Relaxed structures from a DFT study of Zn on Ga's site next to Zn on Ga's site in InGaZnO4 (P2/m); Ga and Zn ordered in rows

They can include metastable forms, forms that only their symmetry keeps from distorting, and reference structures, such as a clean host or a free molecule. Many lattices were held, and may come from another functional. Learned potentials proposed many of the starting structures, and made any amorphous part.

A supercell with the defect (22 Ga, 24 In, 96 O and 26 Zn atoms, net moment 2 μB), relaxed in HSE06:
168
Lattice="-6.6269 -7.6318 8.5523 -6.6422 7.5823 -8.6074 -3.3892 -9.5682 -8.6349" pbc="T T T"
O -9.967 -2.021 -15.057
Ga -8.358 -2.938 -14.733
O -13.319 -5.788 -12.862
O -6.7 -5.78 -12.786
O -8.386 -2.919 -12.791
O -10.006 -5.774 -12.692
O -11.641 -2.912 -12.682
O -10.02 -0.078 -12.652
O -8.318 2.789 -12.69
In -11.679 -4.839 -11.696
In -8.363 -4.827 -11.686
In -6.695 -1.961 -11.69
In -10.011 -1.982 -11.61
In -8.341 0.892 -11.623
O -11.716 -6.761 -10.708
O -6.725 -3.875 -10.68
O -8.369 -6.723 -10.567
O -8.336 -1.037 -10.644
O -10.017 -3.893 -10.548
Zn -14.88 -6.686 -8.81
Ga -13.337 -9.617 -8.657
Zn -11.673 -6.744 -8.723
Zn -6.701 -3.844 -8.694
Zn -8.335 -1.012 -8.664
Ga -6.728 -9.594 -8.628
Ga -8.381 -6.733 -8.625
Zn -5.112 -6.662 -8.647
Ga -10.024 -3.888 -8.604
Ga -11.673 -1.034 -8.593
Ga -5.036 -0.995 -8.603
Ga -6.676 1.852 -8.599
Zn -6.634 7.489 -8.621
O -6.785 -7.717 -8.448
O -8.407 -4.854 -8.415
O -10.055 -2.005 -8.423
O -6.714 3.73 -8.403
O -13.328 -7.765 -8.336
O -9.971 -7.658 -8.323
O -11.629 -4.807 -8.309
O -4.984 -4.731 -8.33
O -6.625 -1.919 -8.281
O -8.275 0.932 -8.294
O -13.377 -9.676 -6.453
O -6.731 -9.599 -6.473
O -8.389 -6.748 -6.459
O -10.034 -3.89 -6.461
O -11.678 -1.042 -6.467
O -8.338 4.695 -6.454
O -9.953 -9.552 -6.367
O -5.033 -6.641 -6.446
O -3.448 -3.84 -6.4
O -5.057 -0.998 -6.426
O -6.696 1.844 -6.44
O -15.03 -6.774 -6.343
O -11.575 -6.689 -6.334
O -13.228 -3.823 -6.319
O -6.626 -3.811 -6.33
O -8.265 -0.964 -6.342
O -9.907 1.889 -6.341
O -4.919 4.751 -6.303
Ga -8.336 -10.519 -6.179
Ga -9.979 -7.673 -6.157
Ga -11.632 -4.812 -6.155
Zn -11.659 -10.562 -6.088
Zn -5.034 -10.531 -6.059
Zn -13.249 -7.744 -6.135
Zn -6.687 -7.662 -6.059
Zn -8.33 -4.813 -6.067
Ga -5.023 -4.79 -6.125
Zn -9.976 -1.958 -6.054
Ga -6.649 -1.932 -6.134
Ga -8.293 0.918 -6.145
Zn -3.481 -7.72 -5.97
Zn -3.358 -1.91 -6.034
Zn -4.994 0.931 -6.034
Zn -6.641 3.777 -6.043
O -8.343 -10.514 -4.234
O -9.992 -7.683 -4.215
O -11.639 -4.821 -4.212
O -5.022 -4.821 -4.182
O -13.294 -1.948 -4.203
O -6.661 -1.939 -4.191
O -8.295 0.909 -4.205
O -10.025 -13.37 -4.138
O -11.636 -10.531 -4.103
O -13.312 -7.668 -4.137
O -6.644 -7.646 -4.074
O -8.306 -4.798 -4.081
O -9.95 -1.94 -4.073
O -11.603 0.883 -4.11
O -3.313 -1.909 -4.049
O -4.963 0.947 -4.05
In -8.35 -12.425 -3.172
In -11.665 -12.445 -3.092
In -9.997 -9.58 -3.096
In -6.682 -9.568 -3.086
In -11.651 -6.729 -3.119
In -8.331 -6.716 -3.088
In -13.299 -3.875 -3.125
In -9.978 -3.861 -3.081
In -6.664 -3.847 -3.078
In -3.348 -3.837 -3.083
In -11.623 -1.002 -3.064
In -8.307 -0.991 -3.069
In -4.993 -0.977 -3.067
In -9.949 1.861 -3.139
In -6.64 1.878 -3.059
In -5.022 -6.699 -3.007
In -1.672 -0.964 -3.024
In -3.32 1.891 -3.028
O -11.676 -14.37 -2.092
O -8.341 -14.328 -2.129
O -6.719 -11.495 -2.101
O -8.354 -8.633 -2.09
O -10.008 -5.786 -2.097
O -11.659 -2.929 -2.099
O -5.021 -2.898 -2.074
O -6.666 -0.04 -2.066
O -9.975 -11.487 -1.992
O -11.66 -8.627 -1.996
O -13.299 -5.778 -1.992
O -3.368 -5.721 -2.037
O -8.31 -2.899 -1.956
O -9.949 -0.017 -1.965
O -5.041 -8.619 -1.919
O -6.677 -5.747 -1.942
O -1.677 -2.891 -1.945
O -3.332 -0.017 -1.935
Zn -6.684 -11.458 -0.116
Zn -8.33 -8.615 -0.104
Zn -9.977 -5.769 -0.113
Zn -3.345 -5.734 -0.061
Zn -11.614 -2.929 -0.113
Zn -4.995 -2.88 -0.094
Zn -6.641 -0.025 -0.08
Ga -10.003 -11.468 -0.049
Ga -6.679 -5.756 -0.001
Ga -8.322 -2.906 -0.013
Ga -1.688 -2.89 0
O -9.958 -15.265 0.109
O -10.053 -9.589 0.156
O -11.696 -6.75 0.154
O -5.064 -6.727 0.194
O -6.706 -3.874 0.195
O -8.346 -1.027 0.183
O -1.744 -1.015 0.172
O -8.393 -12.384 0.275
O -6.633 -9.533 0.307
O -8.275 -6.682 0.293
O -9.914 -3.84 0.279
O -3.293 -3.795 0.32
O -11.524 -0.998 0.253
O -4.937 -0.948 0.314
O -6.696 -5.77 2.147
O -8.346 -2.919 2.134
O -8.257 -8.569 2.256
O -9.903 -5.719 2.251
O -4.916 -2.833 2.276
Ga -3.299 -3.804 2.446
Zn -8.337 -12.328 2.473
Ga -6.641 -9.53 2.46
Ga -8.295 -6.69 2.452
Zn -4.984 -6.687 2.522
Ga -9.936 -3.843 2.456
Zn -6.636 -3.826 2.517
O -8.3 -6.692 4.397
In -6.63 -5.73 5.476
O -6.653 -7.628 6.542
